Relaxed structures from a DFT study of interstitial H near the interface of pseudomorphic Si0.75Ge0.25 on Si(001)

They can include metastable forms and reference structures, such as a clean host or a free molecule. Learned potentials proposed many of the starting structures, and made any amorphous part.

A periodic cell (Ge30HSi210, net moment 1 μB), relaxed in HSE06:
241
Lattice="12.174 0 0 0 12.174 0 0 0 32.9198" pbc="T T T"
Si 7.915 0.587 0.695
Si 11.567 1.844 0.697
Si 3.042 3.021 0.715
Si 6.684 4.279 0.694
Ge 10.351 5.463 0.724
Si 1.834 6.675 0.711
Si 5.473 7.919 0.71
Ge 9.123 9.127 0.719
Ge 0.634 10.298 0.693
Si 4.273 11.557 0.718
Ge 0.017 0.016 2.092
Si 3.663 1.206 2.084
Ge 7.314 2.435 2.087
Si 10.976 3.622 2.112
Si 2.409 4.841 2.063
Si 6.11 6.102 2.057
Si 9.755 7.301 2.124
Si 1.234 8.469 2.111
Si 4.859 9.731 2.09
Si 8.472 10.969 2.094
Ge 4.251 5.492 3.44
Si 7.913 6.705 3.439
Si 1.868 0.605 3.471
Si 5.471 1.79 3.465
Si 9.168 3.024 3.481
Si 0.607 4.27 3.464
Si 11.585 7.888 3.479
Si 3.042 9.131 3.468
Si 6.669 10.347 3.465
Ge 10.307 11.563 3.502
Si 3.612 7.315 4.842
Si 7.296 8.511 4.791
Si 10.977 9.704 4.831
Si 2.47 10.97 4.826
Si 6.09 12.173 4.842
Si 9.722 1.241 4.899
Ge 1.212 2.43 4.874
Ge 4.871 3.621 4.88
Ge 8.535 4.875 4.856
Si 0.007 6.073 4.859
Si 7.887 0.641 6.225
Si 1.823 6.681 6.226
Ge 5.48 7.882 6.207
Ge 9.136 9.077 6.204
Ge 0.622 10.368 6.225
Si 4.262 11.616 6.202
Si 11.534 1.825 6.275
Si 3.031 3.048 6.289
Si 6.709 4.251 6.266
Si 10.385 5.463 6.254
Si 0 0.029 7.646
Si 3.657 1.225 7.622
Si 7.304 2.439 7.623
Si 10.958 3.651 7.641
Si 2.428 4.878 7.625
Si 6.08 6.05 7.627
Si 9.722 7.246 7.62
Si 1.209 8.497 7.583
Ge 4.883 9.787 7.6
Ge 8.542 10.976 7.614
Si 1.833 0.634 8.991
Si 5.476 1.858 8.981
Si 9.125 3.033 8.997
Si 0.612 4.27 9.001
Si 4.26 5.446 8.989
Si 7.903 6.649 8.974
Ge 11.554 7.919 9.003
Ge 3.004 9.147 9.001
Si 6.712 10.359 9.001
Si 10.377 11.578 9.026
Ge 6.117 0.032 10.377
Si 9.73 1.216 10.368
Si 1.251 2.458 10.357
Si 4.864 3.648 10.381
Si 8.483 4.846 10.353
Si 0.025 6.08 10.384
Ge 3.658 7.271 10.408
Ge 7.316 8.507 10.375
Si 10.952 9.766 10.413
Si 2.373 10.991 10.374
Ge 11.589 1.802 11.745
Si 6.684 4.263 11.75
Ge 10.316 5.516 11.733
Si 7.951 0.635 11.788
Si 3.04 3.064 11.755
Si 1.806 6.679 11.792
Si 5.499 7.88 11.792
Si 9.136 9.168 11.779
Si 0.605 10.348 11.77
Ge 4.218 11.586 11.761
Si 3.602 1.252 13.141
Si 7.318 2.463 13.123
Si 2.446 4.873 13.146
Si 9.693 7.345 13.14
Si 1.237 8.531 13.123
Ge 10.952 3.668 13.174
Si 6.096 6.071 13.152
Ge 4.878 9.718 13.181
Si 8.527 10.978 13.152
Si 0.007 12.139 13.163
Si 1.824 0.582 14.515
Ge 5.466 1.845 14.516
Si 9.086 3.086 14.534
Si 0.645 4.269 14.518
Si 4.263 5.495 14.517
Si 7.901 6.711 14.525
Ge 11.55 7.955 14.509
Si 6.729 10.367 14.548
Si 10.349 11.565 14.516
Si 3.016 9.114 14.551
Ge 9.71 1.233 15.904
Ge 1.228 2.43 15.912
Si 4.873 3.704 15.908
Si 8.509 4.9 15.907
Ge 0.017 6.082 15.928
Si 3.656 7.305 15.903
Si 7.309 8.532 15.901
Si 10.939 9.782 15.922
Si 2.427 10.952 15.897
Si 6.07 12.165 15.908
Si 7.857 0.615 17.283
Si 11.551 1.843 17.306
Si 3.079 3.083 17.28
Si 6.692 4.289 17.275
Si 10.322 5.476 17.293
Si 1.863 6.714 17.304
Si 5.479 7.929 17.263
Si 9.123 9.141 17.275
Si 0.601 10.372 17.269
Si 4.246 11.567 17.266
Si 12.167 0.013 18.642
Si 3.67 1.246 18.611
Si 7.291 2.454 18.637
Si 6.084 6.109 18.64
Si 9.736 7.316 18.641
Si 1.218 8.545 18.634
Si 4.86 9.746 18.636
Si 8.483 10.969 18.621
Si 10.945 3.664 18.661
Si 2.444 4.884 18.658
Si 1.837 0.658 19.962
Si 5.476 1.834 20.005
Si 9.115 3.052 20.008
Si 0.608 4.28 20.008
Si 4.268 5.49 20.015
Si 7.91 6.71 20.005
Si 11.571 7.924 19.995
Si 3.036 9.138 20.004
Si 6.682 10.351 20.005
Si 10.308 11.594 19.964
Si 10.889 9.766 21.298
Si 2.472 11.021 21.3
Si 6.082 0.004 21.365
Si 9.727 1.226 21.363
Si 1.217 2.449 21.363
Si 4.871 3.655 21.371
Si 8.513 4.882 21.365
Si 12.168 6.102 21.37
Si 3.655 7.316 21.373
Si 7.301 8.529 21.371
Si 0.492 10.694 22.467
Si 7.908 0.612 22.727
Si 11.547 1.877 22.717
Si 3.054 3.014 22.727
Si 6.697 4.259 22.732
Si 10.338 5.499 22.724
Si 1.856 6.611 22.721
Si 5.484 7.904 22.734
Si 9.126 9.143 22.734
Si 4.264 11.557 22.734
H 0.913 9.435 23.408
Si 12.144 0.086 24.098
Si 3.661 1.199 24.092
Si 7.305 2.432 24.09
Si 10.945 3.684 24.09
Si 2.451 4.819 24.1
Si 6.092 6.077 24.097
Si 9.738 7.313 24.086
Si 4.874 9.726 24.086
Si 8.516 10.963 24.092
Si 1.334 8.179 24.349
Si 1.832 0.599 25.448
Si 5.483 1.815 25.452
Si 9.131 3.038 25.451
Si 0.608 4.248 25.455
Si 4.269 5.463 25.457
Si 7.921 6.686 25.455
Si 11.53 7.852 25.519
Si 3.111 9.102 25.519
Si 6.696 10.337 25.453
Si 10.346 11.558 25.45
Si 9.742 1.21 26.815
Si 1.218 2.422 26.814
Si 4.876 3.637 26.815
Si 8.523 4.856 26.818
Si 7.313 8.51 26.815
Si 10.966 9.736 26.816
Si 2.433 10.948 26.815
Si 6.087 12.163 26.812
Si 12.166 6.04 26.856
Si 3.688 7.27 26.851
Si 7.913 0.595 28.173
Si 11.569 1.813 28.178
Si 3.047 3.034 28.172
Si 6.698 4.243 28.179
Si 10.338 5.437 28.203
Si 1.834 6.682 28.182
Si 5.51 7.886 28.197
Si 9.138 9.12 28.175
Si 0.617 10.335 28.178
Si 4.262 11.555 28.175
Si 3.655 1.21 29.537
Si 7.304 2.416 29.539
Si 2.442 4.857 29.539
Si 9.739 7.286 29.533
Si 1.228 8.51 29.538
Si 4.879 9.723 29.527
Si 8.526 10.947 29.536
Si 0.008 12.162 29.535
Si 10.955 3.623 29.562
Si 6.099 6.061 29.552
Si 1.832 0.598 30.898
Si 5.477 1.815 30.905
Si 9.124 3.016 30.909
Si 0.62 4.249 30.9
Si 4.263 5.466 30.907
Si 7.917 6.681 30.9
Si 11.568 7.895 30.883
Si 3.061 9.114 30.893
Si 6.696 10.339 30.892
Si 10.355 11.56 30.891
Si 8.505 4.851 32.249
Si 0.024 6.085 32.25
Si 7.278 8.505 32.247
Si 10.957 9.723 32.223
Si 2.479 10.95 32.243
Si 9.745 1.199 32.271
Si 1.224 2.424 32.261
Si 4.862 3.641 32.27
Si 3.655 7.293 32.271
Si 6.09 12.16 32.262

A periodic cell (Ge30HSi210, charge +1), relaxed in HSE06:
241
Lattice="12.174 0 0 0 12.174 0 0 0 32.9198" pbc="T T T"
Si 7.913 0.606 0.695
Si 11.562 1.862 0.7
Si 3.037 3.039 0.72
Si 6.68 4.296 0.699
Ge 10.342 5.481 0.722
Si 1.829 6.69 0.716
Si 5.469 7.933 0.714
Ge 9.119 9.142 0.722
Ge 0.629 10.314 0.699
Si 4.267 11.573 0.725
Ge 0.011 0.032 2.095
Si 3.658 1.222 2.088
Ge 7.309 2.45 2.09
Si 10.968 3.638 2.113
Si 2.405 4.856 2.067
Si 6.106 6.117 2.062
Si 9.751 7.315 2.127
Si 1.231 8.483 2.115
Si 4.856 9.745 2.094
Si 8.469 10.986 2.095
Ge 4.249 5.501 3.444
Si 7.911 6.715 3.442
Si 1.864 0.615 3.474
Si 5.468 1.801 3.467
Si 9.164 3.034 3.483
Si 0.603 4.28 3.466
Si 11.582 7.897 3.482
Si 3.04 9.14 3.471
Si 6.669 10.358 3.466
Ge 10.304 11.573 3.504
Si 6.088 0.007 4.843
Si 3.61 7.323 4.845
Si 7.295 8.521 4.793
Si 10.975 9.712 4.832
Si 2.468 10.979 4.827
Si 9.719 1.249 4.901
Ge 1.208 2.439 4.875
Ge 4.869 3.629 4.883
Ge 8.533 4.883 4.859
Si 0.005 6.081 4.861
Si 7.886 0.644 6.226
Si 1.823 6.684 6.228
Ge 5.481 7.885 6.208
Ge 9.136 9.08 6.205
Ge 0.622 10.371 6.226
Si 4.262 11.62 6.203
Si 11.533 1.828 6.277
Si 3.03 3.051 6.29
Si 6.708 4.254 6.268
Si 10.385 5.466 6.256
Si 0.001 0.03 7.646
Si 3.658 1.226 7.622
Si 7.304 2.441 7.623
Si 10.959 3.652 7.643
Si 2.429 4.88 7.627
Si 6.08 6.052 7.627
Si 9.722 7.247 7.621
Si 1.209 8.499 7.583
Ge 4.883 9.789 7.6
Ge 8.542 10.978 7.614
Si 1.836 0.63 8.99
Si 5.478 1.855 8.98
Si 9.127 3.029 8.997
Si 0.615 4.266 9.002
Si 4.263 5.443 8.99
Si 7.904 6.645 8.974
Ge 11.556 7.915 9.003
Ge 3.007 9.143 9
Si 6.713 10.355 9.001
Si 10.379 11.575 9.025
Ge 6.12 0.027 10.376
Si 9.733 1.211 10.366
Si 1.258 2.453 10.357
Si 4.868 3.644 10.382
Si 8.485 4.841 10.353
Si 0.028 6.074 10.384
Ge 3.66 7.266 10.408
Ge 7.316 8.5 10.375
Si 10.954 9.761 10.411
Si 2.377 10.986 10.372
Ge 11.595 1.792 11.74
Ge 10.32 5.506 11.732
Si 7.955 0.626 11.786
Si 3.047 3.052 11.757
Si 6.689 4.253 11.751
Si 1.811 6.668 11.792
Si 5.502 7.869 11.794
Si 9.138 9.158 11.775
Si 0.61 10.338 11.766
Ge 4.223 11.575 11.759
Si 3.612 1.238 13.143
Si 7.326 2.451 13.122
Si 2.451 4.861 13.147
Si 9.697 7.335 13.137
Si 1.242 8.521 13.12
Si 8.53 10.967 13.148
Ge 10.96 3.654 13.169
Si 6.098 6.057 13.155
Ge 4.882 9.709 13.18
Si 0.013 12.128 13.158
Si 1.831 0.565 14.51
Ge 5.48 1.824 14.519
Si 9.097 3.068 14.53
Si 0.651 4.251 14.517
Si 4.267 5.472 14.521
Si 7.907 6.699 14.523
Ge 11.556 7.942 14.504
Si 3.021 9.1 14.547
Si 6.735 10.355 14.547
Si 10.355 11.547 14.509
Ge 9.716 1.21 15.898
Ge 1.232 2.408 15.909
Si 4.878 3.675 15.913
Si 8.52 4.884 15.896
Ge 0.021 6.067 15.92
Si 3.663 7.289 15.899
Si 7.316 8.52 15.898
Si 10.946 9.766 15.917
Si 2.434 10.936 15.895
Si 6.087 12.147 15.919
Si 7.882 0.588 17.299
Si 11.556 1.811 17.298
Si 3.082 3.041 17.287
Si 6.709 4.263 17.261
Si 10.328 5.461 17.287
Si 1.868 6.693 17.295
Si 5.486 7.914 17.257
Si 9.131 9.126 17.272
Si 0.608 10.354 17.265
Si 4.253 11.549 17.264
Si 3.666 1.205 18.636
Si 7.302 2.435 18.636
Si 10.938 3.632 18.636
Si 2.451 4.858 18.641
Si 6.111 6.088 18.615
Si 9.74 7.302 18.637
Si 1.226 8.525 18.625
Si 4.872 9.732 18.631
Si 8.515 10.941 18.646
Si 0 12.162 18.646
Si 1.832 0.601 19.994
Si 5.486 1.816 20
Si 9.123 3.034 20.008
Si 0.609 4.223 19.969
Si 4.298 5.448 19.973
Si 7.916 6.698 20.003
Si 11.575 7.92 19.986
Si 3.039 9.135 19.991
Si 6.69 10.339 20.004
Si 10.344 11.558 20.002
Si 12.126 6.046 21.304
Si 3.721 7.3 21.305
Si 9.734 1.21 21.366
Si 1.218 2.421 21.361
Si 4.886 3.64 21.364
Si 8.52 4.869 21.362
Si 7.3 8.519 21.367
Si 10.942 9.73 21.365
Si 2.453 10.959 21.366
Si 6.096 12.169 21.364
Si 1.931 6.386 22.495
Si 7.913 0.607 22.732
Si 11.555 1.847 22.721
Si 3.06 3 22.712
Si 6.702 4.255 22.73
Si 10.34 5.479 22.735
Si 5.487 7.905 22.742
Si 9.119 9.139 22.732
Si 0.581 10.431 22.7
Si 4.272 11.565 22.727
H 1.534 7.608 23.422
Si 12.156 0.048 24.107
Si 3.662 1.201 24.098
Si 7.306 2.432 24.093
Si 10.947 3.658 24.093
Si 2.462 4.791 24.116
Si 6.097 6.079 24.092
Si 9.729 7.314 24.083
Si 4.877 9.744 24.084
Si 8.517 10.963 24.097
Si 1.112 8.84 24.326
Si 1.825 0.63 25.458
Si 5.48 1.832 25.455
Si 9.125 3.048 25.457
Si 0.594 4.268 25.454
Si 4.273 5.486 25.454
Si 7.915 6.698 25.459
Si 11.496 7.925 25.518
Si 3.092 9.184 25.517
Si 6.694 10.353 25.459
Si 10.335 11.582 25.462
Si 6.084 0.008 26.819
Si 9.734 1.231 26.827
Si 1.216 2.452 26.825
Si 4.869 3.657 26.818
Si 8.518 4.871 26.818
Si 0.005 6.091 26.83
Si 3.645 7.303 26.824
Si 7.303 8.526 26.816
Si 10.929 9.777 26.856
Si 2.435 11.006 26.854
Si 7.905 0.618 28.182
Si 11.564 1.839 28.184
Si 3.046 3.058 28.181
Si 6.691 4.266 28.18
Si 10.341 5.48 28.18
Si 1.825 6.708 28.189
Si 5.478 7.916 28.173
Si 9.108 9.145 28.201
Si 0.606 10.363 28.193
Si 4.269 11.592 28.202
Si 0.001 0.017 29.546
Si 7.295 2.441 29.544
Si 10.955 3.662 29.55
Si 2.437 4.88 29.543
Si 6.077 6.091 29.538
Si 9.732 7.308 29.537
Si 1.218 8.536 29.546
Si 4.87 9.742 29.533
Si 3.652 1.242 29.555
Si 8.51 10.975 29.553
Si 1.827 0.621 30.908
Si 5.475 1.841 30.918
Si 9.122 3.047 30.901
Si 0.614 4.273 30.902
Si 4.256 5.489 30.91
Si 7.9 6.703 30.892
Si 11.56 7.915 30.889
Si 3.054 9.134 30.901
Si 6.684 10.358 30.904
Si 10.347 11.583 30.898
Si 8.492 4.873 32.245
Si 10.951 9.743 32.229
Si 2.473 10.969 32.25
Si 6.081 0.006 32.27
Si 9.74 1.228 32.269
Si 1.218 2.447 32.266
Si 4.855 3.665 32.277
Si 0.018 6.105 32.255
Si 3.649 7.312 32.276
Si 7.273 8.522 32.25

A periodic cell (Ge30HSi210, net moment 1 μB), relaxed in HSE06:
241
Lattice="12.174 0 0 0 12.174 0 0 0 32.9198" pbc="T T T"
Si 7.912 0.597 0.687
Si 11.562 1.853 0.693
Si 3.035 3.03 0.712
Si 6.677 4.287 0.689
Ge 10.342 5.473 0.716
Si 1.828 6.683 0.709
Si 5.468 7.927 0.707
Ge 9.118 9.134 0.713
Ge 0.628 10.306 0.69
Si 4.268 11.564 0.715
Ge 0.012 0.025 2.088
Si 3.659 1.215 2.081
Ge 7.31 2.443 2.083
Si 10.969 3.631 2.107
Si 2.405 4.849 2.061
Si 6.106 6.11 2.054
Si 9.751 7.309 2.121
Si 1.231 8.477 2.109
Si 4.856 9.739 2.088
Si 8.469 10.979 2.089
Ge 4.248 5.497 3.438
Si 7.911 6.71 3.437
Si 1.865 0.61 3.468
Si 5.469 1.795 3.462
Si 9.164 3.029 3.479
Si 0.603 4.275 3.461
Si 11.582 7.893 3.478
Si 3.04 9.136 3.467
Si 6.668 10.353 3.462
Ge 10.305 11.568 3.499
Si 6.089 0.003 4.841
Si 3.611 7.32 4.842
Si 7.295 8.516 4.789
Si 10.975 9.708 4.83
Si 2.469 10.975 4.825
Si 9.721 1.245 4.898
Ge 1.21 2.435 4.872
Ge 4.87 3.625 4.879
Ge 8.534 4.879 4.855
Si 0.006 6.077 4.858
Si 7.887 0.642 6.225
Si 1.823 6.682 6.226
Ge 5.481 7.883 6.207
Ge 9.136 9.078 6.204
Ge 0.622 10.369 6.225
Si 4.263 11.618 6.202
Si 11.535 1.826 6.275
Si 3.031 3.05 6.289
Si 6.709 4.252 6.266
Si 10.386 5.464 6.255
Si 0.003 0.03 7.647
Si 3.659 1.226 7.623
Si 7.306 2.44 7.623
Si 10.961 3.651 7.643
Si 2.431 4.879 7.627
Si 6.082 6.051 7.628
Si 9.724 7.246 7.621
Si 1.211 8.498 7.584
Ge 4.884 9.788 7.601
Ge 8.543 10.977 7.615
Si 1.837 0.632 8.992
Si 5.479 1.856 8.983
Si 9.128 3.03 8.999
Si 0.617 4.266 9.004
Si 4.264 5.444 8.991
Si 7.906 6.646 8.976
Ge 11.557 7.916 9.005
Ge 3.008 9.144 9.003
Si 6.715 10.357 9.004
Si 10.38 11.576 9.027
Ge 6.122 0.03 10.381
Si 9.735 1.213 10.37
Si 1.259 2.454 10.362
Si 4.87 3.646 10.385
Si 8.488 4.843 10.356
Si 0.031 6.076 10.387
Ge 3.663 7.268 10.412
Ge 7.319 8.503 10.378
Si 10.957 9.764 10.415
Si 2.379 10.989 10.377
Ge 11.595 1.796 11.747
Ge 10.323 5.509 11.736
Si 7.958 0.631 11.792
Si 3.05 3.056 11.762
Si 6.69 4.258 11.755
Si 1.812 6.672 11.796
Si 5.504 7.873 11.798
Si 9.141 9.163 11.781
Si 0.612 10.342 11.772
Ge 4.225 11.58 11.766
Si 7.327 2.458 13.129
Si 9.702 7.34 13.142
Si 1.245 8.525 13.126
Si 3.616 1.243 13.152
Ge 10.96 3.659 13.178
Si 2.453 4.865 13.152
Si 6.102 6.063 13.161
Ge 4.886 9.713 13.188
Si 8.535 10.973 13.156
Si 0.016 12.133 13.166
Si 1.833 0.572 14.521
Ge 5.483 1.832 14.53
Si 9.095 3.078 14.542
Si 0.653 4.257 14.524
Si 4.269 5.481 14.527
Si 7.913 6.704 14.529
Ge 11.559 7.947 14.512
Si 10.358 11.556 14.52
Si 3.024 9.105 14.556
Si 6.74 10.36 14.555
Ge 9.72 1.223 15.909
Ge 1.236 2.417 15.921
Si 4.879 3.687 15.921
Si 8.519 4.895 15.912
Ge 0.024 6.072 15.929
Si 3.665 7.295 15.909
Si 7.324 8.524 15.905
Si 10.951 9.774 15.926
Si 2.438 10.942 15.904
Si 6.093 12.152 15.928
Si 7.888 0.595 17.312
Si 11.557 1.831 17.312
Si 3.085 3.059 17.298
Si 6.703 4.279 17.279
Si 10.332 5.472 17.3
Si 1.87 6.699 17.306
Si 5.495 7.918 17.263
Si 9.139 9.132 17.283
Si 0.613 10.359 17.276
Si 4.259 11.555 17.272
Si 0.002 0.002 18.648
Si 3.673 1.219 18.637
Si 7.301 2.445 18.642
Si 6.094 6.1 18.644
Si 1.228 8.529 18.638
Si 4.883 9.735 18.634
Si 10.95 3.654 18.661
Si 2.45 4.87 18.663
Si 9.749 7.313 18.654
Si 8.528 10.946 18.661
Si 1.832 0.627 19.985
Si 5.487 1.828 20.011
Si 9.123 3.044 20.011
Si 0.611 4.263 20.008
Si 4.275 5.483 20.015
Si 7.919 6.704 20.01
Si 11.584 7.921 20.014
Si 3.057 9.124 19.988
Si 6.7 10.345 20.013
Si 10.361 11.564 20.021
Si 2.47 10.971 21.313
Si 6.102 0.004 21.37
Si 9.736 1.22 21.368
Si 1.221 2.438 21.368
Si 4.874 3.652 21.372
Si 8.519 4.873 21.37
Si 0.002 6.085 21.367
Si 3.659 7.308 21.371
Si 7.313 8.525 21.375
Si 10.98 9.744 21.386
Si 7.92 0.609 22.732
Si 11.555 1.846 22.721
Si 3.047 3.041 22.729
Si 6.697 4.26 22.733
Si 10.346 5.484 22.728
Si 1.83 6.676 22.724
Si 5.484 7.914 22.734
Si 9.144 9.137 22.739
Si 4.266 11.566 22.712
Si 0.727 10.389 22.816
H 2.011 10.829 23.76
Si 12.13 0.045 24.113
Si 3.639 1.208 24.082
Si 7.3 2.431 24.091
Si 10.95 3.662 24.093
Si 2.435 4.86 24.094
Si 6.081 6.083 24.093
Si 9.729 7.301 24.094
Si 1.209 8.464 24.113
Si 4.853 9.737 24.083
Si 8.509 10.956 24.096
Si 5.467 1.819 25.444
Si 6.678 10.342 25.447
Si 1.806 0.62 25.452
Si 9.124 3.042 25.452
Si 0.605 4.263 25.454
Si 4.258 5.475 25.453
Si 7.906 6.691 25.453
Si 11.546 7.899 25.463
Si 3.033 9.114 25.45
Si 10.322 11.568 25.465
Si 9.73 1.224 26.824
Si 1.218 2.443 26.822
Si 4.866 3.646 26.808
Si 8.515 4.865 26.814
Si 12.169 6.081 26.822
Si 3.655 7.3 26.816
Si 7.3 8.52 26.809
Si 10.953 9.74 26.814
Si 2.422 10.955 26.797
Si 6.077 12.171 26.808
Si 7.899 0.608 28.174
Si 11.564 1.831 28.178
Si 3.044 3.049 28.177
Si 6.688 4.254 28.172
Si 10.34 5.469 28.177
Si 1.827 6.697 28.173
Si 5.479 7.905 28.171
Si 9.125 9.131 28.171
Si 0.608 10.349 28.17
Si 4.247 11.563 28.164
Si 0.001 0.001 29.529
Si 3.647 1.218 29.532
Si 7.292 2.43 29.537
Si 10.951 3.65 29.545
Si 2.435 4.874 29.535
Si 6.078 6.08 29.532
Si 9.729 7.3 29.527
Si 1.218 8.524 29.53
Si 4.867 9.735 29.52
Si 8.516 10.958 29.532
Si 1.825 0.608 30.894
Si 5.468 1.825 30.903
Si 9.119 3.036 30.896
Si 0.614 4.263 30.894
Si 4.255 5.481 30.903
Si 7.9 6.694 30.885
Si 11.561 7.907 30.877
Si 3.051 9.124 30.889
Si 6.685 10.349 30.887
Si 10.348 11.572 30.885
Si 8.492 4.865 32.24
Si 0.017 6.098 32.246
Si 7.271 8.514 32.24
Si 10.951 9.734 32.219
Si 2.473 10.96 32.239
Si 9.74 1.216 32.261
Si 1.218 2.436 32.255
Si 4.853 3.652 32.265
Si 3.648 7.305 32.268
Si 6.084 12.169 32.259
